Relaxed surfaces of OLi2 (Fm-3m)

Miller indices refer to the conventional cell with roughly a = 4.6 Å. A slab's termination, or an adsorbate's site, needn't be the most stable one. Unless it was free, the lattice is the bulk crystal's, which may come from another functional.

A (111) slab (12 Li and 6 O atoms), relaxed in r2SCAN:
18
Lattice="3.2333 0 0 -1.6166 2.8001 0 0 0 28.5798" pbc="T T F"
Li 1.617 0.933 7.057
O 0 0 7.68
Li 0 1.867 8.346
Li 0 0 9.67
O 0 1.867 10.329
Li 1.617 0.933 10.989
Li 0 1.867 12.31
O 1.617 0.933 12.97
Li 0 0 13.63
Li 1.617 0.933 14.95
O 0 0 15.61
Li 0 1.867 16.27
Li 0 0 17.591
O 0 1.867 18.25
Li 1.617 0.933 18.91
Li 0 1.867 20.234
O 1.617 0.933 20.9
Li 0 0 21.523
